Relaxed surfaces of ZrSn2F8 (C2/m)

Miller indices refer to the conventional cell with roughly a = 10.4 Å, b = 7.7 Å, c = 5.3 Å, beta = 108.1°. A slab's termination, or an adsorbate's site, needn't be the most stable one. Unless it was free, the lattice is the bulk crystal's, which may come from another functional.

A (201) slab (32 F, 8 Sn and 4 Zr atoms), relaxed in r2SCAN+rVV10:
44
Lattice="7.4635 0 0 -3.7318 8.0889 0 0 0 27.6469" pbc="T T F"
Sn 3.732 7.426 7.647
F -1.481 7.199 8.004
F 1.481 7.199 8.004
F 3.732 5.799 8.852
F 3.732 1.01 9.347
F 0 5.105 9.291
Zr 0 7.023 9.388
F 0 0.142 9.577
Sn 3.732 2.911 10.479
F -1.462 7.09 10.799
F 1.462 7.09 10.799
F 1.474 2.558 10.877
F 5.989 2.558 10.877
Sn 3.732 6.708 11.14
F 3.732 1.425 11.958
F 0 0.544 12.235
Zr 0 2.601 12.232
F 0 4.595 12.292
F 3.732 3.827 12.649
Sn 0 6.593 13.625
F 1.408 2.516 13.689
F 6.056 2.516 13.689
Sn 3.732 2.273 14.022
F -2.324 6.349 13.958
F 2.324 6.349 13.958
F 0 5.039 14.998
F 0 0.233 15.412
F 3.732 4.271 15.355
Zr 3.732 6.264 15.415
F 0 7.441 15.688
Sn 0 2.157 16.506
F 2.27 1.776 16.848
F 5.193 1.776 16.848
F -2.257 6.308 16.77
F 2.257 6.308 16.77
Sn 0 5.955 17.168
F 0 0.634 18.07
Zr 3.732 1.843 18.259
F 0 7.855 18.3
F 3.732 3.76 18.356
F 0 3.066 18.795
F 2.251 1.666 19.643
F 5.212 1.666 19.643
Sn 0 1.439 20

A (20-1) slab (24 F, 6 Sn and 3 Zr atoms), relaxed in r2SCAN+rVV10:
33
Lattice="7.2043 0 0 -3.3382 6.3842 0 0 0 26.9893" pbc="T T F"
F 4.318 1.748 7.774
F -1.365 5.189 8.165
Sn 0.322 4.167 9.369
Sn -2.696 5.995 9.504
F 2.14 1.369 9.567
F 3.645 3.853 9.567
Zr 4.12 1.868 9.671
F -1.15 2.455 9.884
F 1.158 6.266 9.884
F -1.163 5.067 10.647
F 1.039 3.733 11.479
F 3.759 2.086 11.706
F 5.935 0.769 12.276
Sn -2.852 6.09 13.309
F -1.065 3.328 13.362
F 0.423 5.786 13.362
Zr 0.885 3.827 13.495
F 1.346 1.868 13.628
F 2.834 4.326 13.628
Sn 4.621 1.564 13.681
F 6.377 0.501 14.714
F -1.99 5.568 15.283
F 0.73 3.921 15.51
F 2.933 2.587 16.342
F 0.612 1.388 17.105
F 2.92 5.199 17.105
Zr -2.35 5.786 17.318
F -1.875 3.801 17.422
F -0.371 6.285 17.422
Sn 4.465 1.659 17.485
Sn 1.447 3.486 17.621
F 3.134 2.465 18.825
F -2.548 5.906 19.216
